Relaxed structures: Pm-3m YB6(110) on Fm-3m Au(110)

1 cell of YB6(110) on 2 of Au(110), with [001] along [001]; the film is strained by +0.6% and +0.6% in the plane and −0.4% along its normal. The learned potential PET-MAD placed the film on the substrate, for up to three pairs of terminations. DFT then relaxed up to 6 Å on each side of the interface, with the rest of the substrate held and the rest of the film rigid, and the same atoms of each slab alone.

The interface (16 Au, 24 B and 4 Y atoms), relaxed in r2SCAN+rVV10:
44
Lattice="0 4.1116 0 -5.8147 0 0 0 0 35.84" pbc="T T F"
Au -4.355 2.052 6.972
Au -1.448 2.052 6.972
Au -5.81 4.108 8.231
Au -2.903 4.108 8.231
Au -4.357 2.054 9.815
Au -1.45 2.054 9.815
Au -5.813 0.001 11.229
Au -2.906 0.001 11.229
Au -4.358 2.055 12.701
Au -1.451 2.056 12.673
Au -5.804 4.109 14.136
Au -2.909 4.109 14.136
Au -1.446 2.051 15.567
Au -4.354 2.053 15.672
Au -5.802 4.108 17.037
Au -2.902 4.107 17.036
B -1.442 1.25 18.552
B -1.443 2.837 18.558
Y -4.353 2.048 18.814
B -2.346 4.101 19.268
B -0.541 4.1 19.27
B -5.247 4.104 20.512
B -3.454 4.103 20.51
Y -1.443 2.068 21.32
B -4.351 1.225 21.395
B -4.351 2.871 21.393
B -5.221 4.103 22.253
B -3.482 4.102 22.252
B -2.314 4.098 23.383
B -0.575 4.098 23.383
B -1.444 1.22 24.251
B -1.445 2.86 24.251
Y -4.338 2.057 24.437
B -2.312 4.098 25.117
B -0.574 4.097 25.116
B -5.211 4.1 26.24
B -3.487 4.099 26.245
B -4.351 1.221 27.112
B -4.352 2.867 27.11
Y -1.454 2.046 27.305
B -5.198 4.099 28.025
B -3.504 4.1 28.029
B -2.178 4.101 28.895
B -0.71 4.1 28.889

The strained slab of Pm-3m YB6(110) alone (24 B and 4 Y atoms), relaxed in r2SCAN+rVV10:
28
Lattice="0 4.1116 0 -5.8147 0 0 0 0 24" pbc="T T F"
B -1.443 1.263 6.907
B -1.442 2.788 6.908
Y -4.343 2.027 7.082
B -2.365 4.081 7.366
B -0.52 4.081 7.367
B -5.254 4.083 8.667
B -3.445 4.083 8.668
B -4.349 1.201 9.567
Y -1.436 2.022 9.553
B -4.349 2.856 9.569
B -5.228 4.085 10.422
B -3.472 4.085 10.423
B -2.315 4.089 11.571
B -0.569 4.088 11.571
B -1.441 1.213 12.44
B -1.442 2.853 12.44
Y -4.336 2.05 12.626
B -2.31 4.091 13.306
B -0.571 4.09 13.305
B -5.208 4.093 14.43
B -3.485 4.092 14.434
B -4.348 1.214 15.301
B -4.349 2.86 15.299
Y -1.451 2.039 15.494
B -5.196 4.092 16.214
B -3.502 4.093 16.218
B -2.175 4.094 17.084
B -0.707 4.093 17.078

The interface (16 Au, 24 B and 4 Y atoms), relaxed in r2SCAN+rVV10:
44
Lattice="0 4.1116 0 -5.8147 0 0 0 0 34.56" pbc="T T F"
Au -4.355 2.052 6.585
Au -1.448 2.052 6.585
Au -5.81 4.108 7.844
Au -2.903 4.108 7.844
Au -4.357 2.054 9.428
Au -1.45 2.054 9.428
Au -5.813 0.001 10.842
Au -2.906 0.001 10.842
Au -4.348 2.059 12.341
Au -1.459 2.059 12.339
Au -5.81 0.007 13.681
Au -2.901 0.007 13.774
Au -4.338 2.071 15.304
Au -1.455 2.071 15.304
Au -5.801 0.015 16.467
Au -2.89 0.034 16.8
B -3.716 2.108 17.619
B -2.087 2.105 17.621
B -4.94 2.121 18.747
B -0.866 2.12 18.749
B -5.81 0.894 19.639
B -5.811 3.357 19.63
Y -2.935 0.128 19.704
B -4.947 2.13 20.52
B -0.865 2.13 20.516
B -3.782 2.141 21.671
B -2.031 2.14 21.667
B -2.904 0.907 22.538
B -2.905 3.375 22.536
Y -5.811 0.071 22.589
B -3.779 2.138 23.407
B -2.037 2.143 23.41
B -4.936 2.139 24.547
B -0.877 2.14 24.54
Y -2.777 0.083 25.424
B 0 0.904 25.372
B -5.814 3.374 25.372
B -4.931 2.141 26.291
B -0.895 2.141 26.291
B -3.826 2.138 27.541
B -2 2.14 27.537
Y -0.014 0.087 27.818
B -2.914 0.847 28.062
B -2.91 3.43 28.062

The strained slab of Pm-3m YB6(110) alone (24 B and 4 Y atoms), relaxed in r2SCAN+rVV10:
28
Lattice="0 4.1116 0 -5.8147 0 0 0 0 24" pbc="T T F"
B -3.645 2.214 6.871
B -2.161 2.214 6.872
B -4.949 2.213 7.772
B -0.858 2.213 7.775
Y -2.905 0.159 8.47
B -5.809 0.979 8.676
B -5.809 3.447 8.677
B -4.94 2.212 9.542
B -0.864 2.212 9.544
B -3.771 2.209 10.689
B -2.033 2.208 10.691
Y -5.796 0.15 11.555
B -2.902 0.973 11.559
B -2.903 3.442 11.561
B -3.777 2.205 12.426
B -2.035 2.209 12.429
B -4.934 2.205 13.566
B -0.875 2.206 13.559
Y -2.775 0.149 14.443
B -5.812 0.971 14.391
B -5.811 3.441 14.391
B -4.929 2.208 15.31
B -0.893 2.207 15.31
B -3.824 2.204 16.56
B -1.998 2.206 16.556
Y -0.011 0.153 16.837
B -2.912 0.914 17.081
B -2.908 3.497 17.081
